Relaxed structures: amorphous Ge20Sb15Te37Se28

A learned potential made each cell by melting and quenching, and DFT then relaxed it at 0 K.

A cell of the glass, with its volume free (Ge19Sb14Se27Te36), relaxed in r2SCAN+rVV10:
96
Lattice="14.6984 0 0 0 14.6984 0 0 0 14.6984" pbc="T T T"
Se 10.238 14.254 0.015
Ge 8.977 1.524 0.416
Ge 1.717 14.003 0.399
Sb 13.21 12.354 0.538
Te 2.249 3.126 0.78
Se 6.723 12.997 0.904
Sb 5.454 0.544 1.348
Te 6.777 4.535 1.543
Se 12.982 2.014 1.699
Te 12.143 9.97 1.656
Te 7.738 8.896 1.816
Sb 9.137 13.465 2.449
Te 12.6 6.195 2.606
Se 8.545 1.298 2.739
Sb 1.822 5.302 2.681
Te 1.399 14.568 2.882
Ge 14.328 12.497 3.04
Sb 10.043 4.944 3.114
Ge 6.921 6.76 3.088
Te 4.457 11.849 3.157
Ge 13.164 3.791 3.332
Se 3.891 4.146 3.774
Te 1.289 9.267 3.784
Te 6.965 10.729 3.765
Te 4.602 7.754 3.873
Ge 12.203 10.726 4.197
Se 0.611 3.635 4.279
Te 11.938 13.379 4.349
Se 10.1 9.668 4.929
Te 11.281 3.123 4.951
Te 4.161 1.162 5.138
Te 8.517 6.211 5.076
Ge 2.976 10.848 5.085
Te 7.579 13.957 5.266
Ge 3.944 5.829 5.505
Te 14.029 9.373 5.652
Te 6.412 2.63 5.765
Te 13.996 1.141 6.033
Se 1.705 12.562 6.154
Ge 9.618 12.687 6.54
Sb 5.021 13.595 6.65
Se 1.963 6.452 6.665
Te 4.51 9.618 6.848
Se 11.903 6.913 7.026
Ge 10.725 9.002 7.112
Te 5.597 4.848 7.267
Se 10.252 0.394 7.491
Sb 14.031 3.329 7.836
Se 12.019 10.811 7.997
Te 2.121 2.845 8.153
Sb 12.795 14.389 8.189
Sb 1.284 11.003 8.287
Se 8.927 8.299 8.525
Se 9.256 4.237 8.552
Ge 10.331 6.334 8.717
Te 4.039 11.374 8.946
Te 8.067 12.092 8.87
Te 5.258 0.551 8.986
Sb 2.851 5.463 9.007
Ge 9.346 14.214 9.549
Se 13.146 1.772 9.757
Se 0.164 12.66 9.875
Te 2.823 14.35 10.037
Te 0.26 6.026 10.175
Sb 11.036 10.912 10.419
Te 8.014 1.391 10.735
Ge 1.702 2.022 10.758
Se 11.446 6.334 10.819
Se 11.212 13.507 10.887
Sb 9.889 3.584 11.028
Te 3.293 8.487 11.043
Te 6.03 8.437 11.102
Te 4.105 3.238 11.448
Te 13.648 10.595 11.486
Se 7.76 4.883 11.946
Se 5.434 12.453 12.015
Sb 9.834 7.979 12.158
Ge 0.79 5.666 12.707
Ge 6.048 10.347 12.861
Sb 7.653 13.432 13.081
Ge 2.95 4.556 13.294
Te 12.27 8.761 13.31
Te -0.001 0.37 13.363
Se 13.569 4.428 13.445
Ge 3.299 8.033 13.6
Te 8.53 10.729 13.629
Se 3.728 0.131 14.115
Se 6.796 1.666 14.055
Ge 8.438 4.975 14.23
Se 4.462 6.085 14.316
Te 0.821 7.757 14.32
Se 10.246 3.393 14.431
Se 9.679 6.961 14.59
Se 4.454 9.837 14.625
Te 1.175 11.527 14.588
Ge 14.453 2.592 14.661

A cell of the glass, with its volume free (Ge20Sb16Se28Te37), relaxed in r2SCAN+rVV10:
101
Lattice="14.8716 0 0 0 14.8716 0 0 0 14.8716" pbc="T T T"
Se 3.083 3.809 0.086
Ge 8.8 2.287 0.228
Se 10.248 6.501 0.275
Te 3.601 14.672 0.308
Se 13.608 0.066 0.363
Te 9.357 14.588 0.457
Te 7.467 8.817 1.094
Se 0.618 11.432 1.275
Se 3.94 10.97 1.388
Te 9.708 10.43 1.479
Ge 11.683 14.515 1.679
Ge 6.364 3.453 1.909
Ge 14.426 4.669 1.923
Sb 6.502 11.378 1.91
Se 8.74 3.597 2.218
Te 5.387 5.881 2.22
Ge 2.369 12.97 2.17
Te 0.745 2.411 2.51
Te 1.186 6.663 2.55
Ge 5.749 14.83 2.585
Se 11.936 12.357 2.687
Se 12.375 4.725 3.101
Te 12.849 8.687 3.139
Se 11.579 1.452 3.176
Se 5.011 2.218 3.36
Sb 3.58 9.201 3.379
Ge 10.308 9.017 3.62
Sb 3.123 4.885 3.702
Se 9.196 6.97 3.726
Ge 13.789 1.374 4.091
Se 7.838 0.36 4.351
Se 4.262 13.869 4.418
Te 0.175 13.996 4.483
Ge 12.827 6.535 4.59
Te 1.346 10.446 4.616
Sb 9.237 12.728 4.731
Se 5.567 9.944 4.786
Sb 6.608 7.284 4.986
Ge 12.879 12.522 5.019
Se 9.987 10.15 5.654
Ge 6.143 14.335 5.748
Te 7.161 4.33 5.827
Te 0.084 6.438 6.044
Te 3.786 6.516 5.978
Se 13.633 2.441 6.218
Te 11.194 14.159 6.249
Sb 1.4 2.425 6.338
Te 11 6.416 6.428
Ge 4.565 3.912 6.786
Sb 12.759 10.234 6.838
Te 7.333 12.256 6.773
Ge 1.63 10.422 7.225
Te 9.704 2.793 7.465
Se 5.733 0.952 7.588
Te 7.132 8.079 7.697
Te 3.873 11.572 7.876
Se 14.666 11.822 7.862
Te 1.825 0.181 8.035
Sb 13.203 5.848 8.172
Sb 8.193 0.397 8.29
Sb 7.869 5.402 8.373
Te 1.663 4.079 8.597
Te 11.04 11.591 8.733
Te 1.367 8.368 8.922
Sb 13.176 0.445 9.42
Te 5.397 4.215 9.432
Te 13.488 8.456 9.36
Te 11.508 2.743 9.522
Sb 9.637 9.355 9.858
Ge 1.791 1.864 10.024
Te 4.532 8.363 10.042
Te 2.377 12.386 10.066
Te 7.31 10.933 10.417
Te 7.527 0.437 11.023
Ge 4.126 5.975 11.073
Se 14.596 1.705 11.223
Te 9.146 13.1 11.198
Se 1.794 5.566 11.477
Se 3.477 1.616 11.703
Se 11.562 6.166 11.7
Te 7.782 6.576 11.817
Te 11.648 14.87 11.829
Ge 3.473 9.462 12.24
Te 4.194 11.987 12.174
Se 1.073 9.346 12.564
Te 9.998 9.903 12.671
Se 0.765 13.424 12.671
Ge 9.771 5.404 13.095
Ge 7.203 9.668 13.104
Se 10.088 3.051 13.254
Sb 5.557 5.632 13.306
Ge 13.321 13.555 13.312
Se 12.964 11.216 13.562
Sb 11.852 7.887 13.655
Ge 0.482 11.301 13.817
Sb 1.943 1.672 13.853
Te 6.857 12.218 14.093
Sb 1.64 5.884 14.178
Te 4.422 8.055 14.274
Se 14.089 4.83 14.433
Se 6.455 2.375 14.619

A cell of the glass, with its volume free (Ge20Sb14Se28Te36), relaxed in r2SCAN+rVV10:
98
Lattice="14.7659 0 0 0 14.7659 0 0 0 14.7659" pbc="T T T"
Ge 6.028 11.896 0.125
Te 2.507 7.036 0.352
Se 13.138 2.525 0.519
Te 13.234 7.873 0.562
Te 6.366 8.617 0.688
Ge 2.533 12.898 0.822
Sb 10.353 3.357 0.885
Te 1.026 0.259 1.046
Se 4.335 2.671 1.064
Te 1.26 4.638 1.073
Sb 5.129 6.028 1.131
Ge 9.964 14.524 1.084
Te 9.192 7.784 1.449
Te 8.268 12.804 2.061
Te 7.869 4.247 2.284
Ge 2.908 1.459 2.512
Ge 6.222 1.776 2.464
Te 11.603 5.569 2.948
Se 0.154 10.459 2.871
Te 11.188 1.079 3.023
Ge 2.197 11.754 3.024
Se 4.175 10.398 3.067
Sb 10.903 9.844 3.19
Te 4.461 14.344 3.544
Se 0.195 6.875 3.917
Se 11.897 12.411 3.994
Ge 9.387 4.987 4.301
Sb 8.704 1.359 4.365
Se 14.359 2.892 4.435
Sb 2.197 3.281 4.452
Se 4.131 6.669 4.549
Se 5.54 3.002 4.614
Se 8.736 10.331 4.569
Ge 13.551 5.118 4.669
Ge 14.149 11.802 4.694
Te 1.36 13.527 4.791
Ge 4.17 9.013 5.013
Se 7.98 6.652 5.288
Se 11.647 8.444 5.31
Sb 1.87 6.619 5.873
Ge 9.357 8.472 5.948
Te 8.431 13.849 5.938
Sb 5.096 0.894 6.069
Te 9.918 3.212 6.116
Se 2.104 9.239 6.184
Se 6.003 9.498 6.415
Te 12.389 0.235 6.49
Sb 10.958 12.552 6.539
Te 2.491 1.746 6.811
Te 12.744 5.812 7.074
Te 13.855 10.986 7.172
Se 3.718 12.213 7.65
Ge 0.991 12.863 7.782
Te 5.825 3.273 8.076
Te 13.237 3.343 8.229
Se 9.173 8.981 8.287
Sb 4.316 9.627 8.501
Te 13.971 0.132 8.739
Se 9.431 1.442 8.958
Se 9.451 5.285 9.17
Te 14.692 8.221 9.239
Te 5.543 6.791 9.312
Ge 8.094 3.343 9.383
Te 2.446 4.863 9.418
Ge 8.117 7.24 9.571
Se 6.253 14.439 9.616
Ge 4.567 12.738 9.814
Te 10.284 12.672 10.015
Ge 0.003 4.309 10.097
Ge 1.018 12.124 10.225
Se 5.861 10.807 10.281
Sb 5.078 1.877 10.44
Ge 12.414 13.968 10.62
Te 1.716 9.631 10.847
Te 13.46 6.483 10.965
Sb 9.048 0.248 11.3
Se 2.824 13.391 11.273
Se 7.225 2.91 11.58
Se 11.64 1.165 11.818
Se 14.03 12.702 11.871
Te 0.519 2.492 12.013
Te 2.51 6.094 12.029
Te 8.111 8.181 11.976
Sb 5.21 7.044 12.225
Te 10.848 9.162 12.306
Se 7.594 12.378 12.97
Te 10.509 5.01 13.187
Ge 13.534 0.724 13.544
Te 13.419 10.026 13.595
Se 5.927 4.967 13.697
Sb 14.078 4.481 13.841
Te 4.25 9.818 13.767
Ge 10.872 7.364 14.24
Te 1.65 10.793 14.28
Se 8.889 1.405 14.483
Sb 9.309 11.245 14.557
Se 4.5 13.766 14.603
Te 11.659 12.93 14.692

A cell of the glass, with its volume free (Ge20Sb16Se28Te38), relaxed in r2SCAN+rVV10:
102
Lattice="14.8766 0 0 0 14.8766 0 0 0 14.8766" pbc="T T T"
Te 10.794 13.638 0.014
Te 7.029 0.608 0.546
Ge 0.867 14.124 0.504
Se 13.007 2.93 0.72
Se 1.821 1.37 0.986
Te 5.142 4.216 1.145
Se 10.108 9.987 1.187
Ge 13.96 5.249 1.398
Ge 2.773 5.362 1.5
Ge 8.673 12.185 1.517
Te 5.009 13.902 1.728
Ge 9.752 5.601 1.801
Te 1.527 7.692 1.839
Te 13.824 9.637 1.857
Se 7.964 7.223 2.135
Te 3.073 11.2 2.158
Se 14.552 13.523 2.525
Sb 14.535 1.904 2.639
Ge 0.62 11.368 2.999
Te 8.538 3.6 3.064
Te 11.978 6.155 3.053
Te 1.283 4.109 3.398
Te 10.319 0.009 3.75
Te 7.207 10.922 3.756
Ge 6.85 5.786 3.863
Sb 2.867 0.037 4.032
Te 5.025 8.526 4.049
Sb 6.55 13.618 4.171
Te 11.161 12.306 4.346
Te 4.741 2.091 4.652
Te 3.907 6.028 4.687
Te 10.031 8.604 4.937
Te 12.024 1.856 5.018
Se 0.765 11.222 5.338
Sb 10.119 4.266 5.531
Te 1.514 7.269 5.672
Te 4.254 13.001 5.684
Ge 9.108 11.064 5.841
Sb 2.971 9.753 6.018
Se 1.315 0.882 6.132
Te 8.257 6.778 6.058
Te 13.326 8.511 6.081
Ge 3.248 2.008 6.774
Te 14.037 4.332 6.882
Te 8.363 2.741 7.257
Te 8.022 13.871 7.283
Te 13.15 13.948 7.417
Se 6.09 10.31 7.463
Se 2.701 4.035 7.885
Sb 11.384 7.815 8.011
Te 6.487 4.613 8.055
Te 11.71 4.911 8.205
Ge 14.205 9.696 8.211
Se 4.739 1.025 8.483
Se 4.34 7.119 8.516
Ge 1.781 7.385 8.549
Se 10.65 10.926 8.519
Se 1.649 9.978 8.647
Ge 12.907 11.714 8.631
Sb 5.981 12.591 8.772
Sb 0.377 3.059 9.237
Se 1.892 13.46 9.163
Ge 5.573 8.96 9.338
Ge 9.457 12.884 9.271
Ge 4.449 3.248 9.827
Se 13.2 8.363 9.922
Sb 14.46 14.418 9.946
Ge 3.272 0.08 10.31
Te 7.853 8.132 10.343
Ge 7.27 5.609 10.459
Te 10.673 14.811 10.472
Se 7.737 11.936 10.617
Te 0.879 5.306 10.832
Se 13.624 12.127 10.875
Se 4.429 10.198 11.001
Se 9.358 4.675 11.088
Se 2.438 2.041 11.319
Ge 13.09 5.605 11.278
Te 6.893 1.688 11.352
Te 12.812 2.791 11.363
Se 5.53 5.129 12.04
Te 4.55 13.646 12.118
Sb 3.804 7.88 12.163
Se 10.249 10.261 12.351
Se 1.427 8.82 12.612
Sb 8.937 14.503 12.77
Sb 8.311 3.608 13.25
Sb 5.025 1.291 13.42
Te 14.129 14.595 13.406
Sb 14.733 2.48 13.491
Se 10.054 1.794 13.773
Te 13.165 6.695 13.948
Sb 8.396 9.409 14.024
Se 2.082 5.121 14.051
Ge 0.83 7.17 14.222
Te 13.827 10.877 14.283
Ge 11.251 11.197 14.27
Se 10.118 5.439 14.384
Sb 6.463 6.243 14.451
Se 4.817 8.259 14.547
Se 7.1 11.546 14.515
Te 2.421 12.206 14.567

A cell of the glass, with its volume free (Ge20Sb14Se28Te36), relaxed in r2SCAN+rVV10:
98
Lattice="14.8011 0 0 0 14.8011 0 0 0 14.8011" pbc="T T T"
Se 4.181 3.626 0.199
Te 11.565 9.537 0.34
Ge 3.049 7.436 0.396
Se 2.275 9.751 0.44
Ge 10.634 13.07 0.717
Ge 4.556 1.328 0.794
Te 0.777 6.099 0.784
Se 7.58 4.648 1.079
Se 6.837 0.978 1.382
Te 13.27 1.722 1.356
Se 7.59 8.473 1.36
Te 4.97 11.973 1.502
Ge 7.122 13.396 1.603
Se 10.071 0.315 1.772
Ge 5.325 4.781 1.912
Ge 9.845 8.529 2.021
Te 12.173 11.561 2.127
Se 10.88 6.385 2.19
Se 4.395 6.942 2.362
Se 3.045 0.615 2.523
Sb 1.251 10.567 2.635
Ge 9.005 5.167 2.914
Sb 12.982 3.64 3.376
Te 14.519 8.352 3.485
Se 8.19 13.344 3.769
Se 5.543 3.496 3.91
Te 1.568 4.091 3.898
Te 10.114 3.041 4.021
Ge 3.487 2.333 4.108
Se 10.081 9.578 4.181
Sb 4.577 12.412 4.253
Se 7.552 6.371 4.353
Te 3.282 9.895 4.497
Te 7.11 11.217 4.715
Se 14.627 12.089 5.23
Te 14.101 1.869 5.27
Te 11.977 0.031 5.507
Ge 9.031 7.854 5.493
Sb 2.169 14.148 5.979
Sb 0.09 9.546 6.069
Se 3.77 1.48 6.3
Te 4.052 6.632 6.416
Te 14.486 6.161 6.533
Ge 9.537 4.131 6.564
Sb 2.147 4.658 6.676
Te 10.831 6.462 6.667
Se 7.284 8.596 6.961
Se 12.374 9.619 6.997
Te 6.293 4.849 7.46
Sb 13.463 12.871 7.453
Te 3.572 12.239 7.606
Ge 10.992 1.07 7.737
Se 11.611 3.336 7.677
Se 9.871 11.97 7.807
Te 8.401 0.636 7.899
Sb 7.428 11.08 7.875
Te 0.488 0.168 8.074
Ge 7.694 3.038 8.919
Te 0.559 10.942 9.004
Ge 14.606 6.009 9.123
Ge 13.099 9.597 9.269
Te 4.305 4.407 9.507
Te 4.348 9.333 9.512
Se 11.802 14.759 9.634
Se 1.932 6.825 9.705
Ge 9.559 13.547 9.785
Ge 7.007 7.386 9.879
Te 14.331 3.544 10.012
Sb 3.576 13.846 9.963
Sb 9.719 6.65 10.332
Se 13.075 7.426 10.279
Se 8.082 9.764 10.426
Te 9.789 3.775 10.509
Te 5.753 2.247 10.569
Te 6.246 13.209 10.621
Ge 5.906 10.643 11.035
Te 11.69 10.891 11.067
Ge 0.474 12.383 11.293
Te 1.896 3.384 11.461
Se 0.088 14.733 11.64
Se 2.778 12.098 11.784
Ge 2.034 6.056 12
Te 6.291 6.668 12.598
Sb 3.863 8.14 12.595
Te 8.305 0.803 12.658
Te 13.874 10.718 12.742
Sb 8.342 3.615 12.931
Te 14.528 6.805 13.127
Te 10.133 6.778 13.192
Se 5.493 10.346 13.356
Te 3.811 0.037 13.507
Sb 8.019 8.773 13.593
Se 11.848 13.968 13.653
Sb 1.009 14.74 14.094
Ge 10.359 0.978 14.223
Te 0.381 2.672 14.239
Te 10.919 3.471 14.226
Se 8.515 12.224 14.797

A cell of the glass, with its volume free (Ge20Sb16Se28Te38), relaxed in r2SCAN+rVV10:
102
Lattice="14.9498 0 0 0 14.9498 0 0 0 14.9498" pbc="T T T"
Se 7.109 5.54 0.052
Te 14.576 8.89 0.145
Se 11.29 10.6 0.139
Te 4.761 8.36 0.184
Te 1.718 6.267 0.608
Ge 8.762 10.945 1.001
Te 14.917 2.401 1.26
Sb 14.138 5.146 1.306
Ge 10.963 8.531 1.448
Sb 11.685 1.815 1.525
Ge 5.963 4.255 1.834
Sb 1.971 12.666 1.845
Te 8.811 1.368 2.068
Te 14.127 12.328 2.095
Se 8.812 8.688 2.273
Te 6.024 11.947 2.382
Se 10.033 12.384 2.633
Ge 8.231 3.817 2.922
Te 10.55 5.08 3.034
Se 12.731 8.315 2.987
Te 2.206 10.35 3.444
Te 4.96 0.985 3.458
Se 2.728 3.771 3.464
Te 5.282 6.465 3.484
Ge 2.363 6.237 3.655
Te 1.849 14.848 3.79
Se 14.424 5.374 3.929
Ge 8.143 12.348 3.953
Sb 0.339 2.815 4.06
Ge 14.369 13.916 4.158
Te 12.342 0.508 4.376
Sb 4.859 10.35 4.401
Se 8.168 14.331 5.245
Se 7.545 3.466 5.257
Sb 11.905 4.109 5.324
Sb 11.375 8.466 5.371
Se 7.944 10.49 5.448
Ge 4.207 2.888 5.481
Ge 5.851 14.702 5.482
Ge 6.448 5.555 5.693
Se 7.949 7.345 6.092
Te 4.145 12.642 6.075
Se 13.673 9.449 6.174
Te 11.067 12.841 6.406
Te 0.241 12.951 6.467
Te 2.747 6.828 6.575
Te 10.139 2.312 6.832
Se 11.818 6.271 6.795
Te 1.898 2.236 6.888
Ge 13.179 11.544 7.181
Ge 9.222 11.267 7.332
Se 5.809 1.116 7.402
Sb 0.391 5.536 7.704
Te 4.825 5.324 7.773
Te 12.656 1.684 7.93
Se 5.228 9.396 7.892
Ge 5.461 11.731 8.199
Sb 3.403 0.384 8.382
Te 10.424 9.215 8.447
Sb 8.521 7.094 8.628
Te 7.722 12.864 8.784
Se 14.532 7.611 9.168
Se 6.991 3.49 9.32
Te 1.975 10.756 9.486
Se 13.021 11.619 9.578
Sb 9.738 3.434 9.786
Se 1.467 4.519 9.827
Se 0.739 14.763 9.87
Se 12.703 3.262 9.984
Te 6.662 8.884 9.965
Te 4.097 12.319 10.339
Ge 0.152 12.472 10.299
Se 3.707 1.935 10.41
Te 9.557 0.789 10.876
Ge 0.528 6.379 10.958
Ge 6.898 4.394 11.494
Se 5.14 5.97 11.574
Sb 5.492 0.434 11.664
Se 12.206 8.855 11.688
Se 10.112 12.046 11.75
Te 9.207 5.45 11.898
Se 2.322 7.453 12.036
Sb 7.528 11.704 12.033
Sb 12.575 1.398 12.079
Ge 1.258 0.006 12.254
Se 13.824 5.559 12.532
Sb 1.099 9.644 12.701
Te 0.327 2.321 12.792
Ge 10.487 9.995 12.875
Te 14.723 12.804 12.876
Te 8.102 9.049 13.174
Te 6.313 2.575 13.351
Ge 12.956 7.551 13.531
Te 3.54 14.367 13.451
Te 11.371 3.276 13.838
Te 3.534 10.504 13.835
Sb 9.183 1.042 13.853
Ge 5.027 6.011 13.943
Te 7.153 13.656 14.102
Te 3.356 4.144 14.716
Se 11.027 6.827 14.718
Te 11.586 14.516 14.691
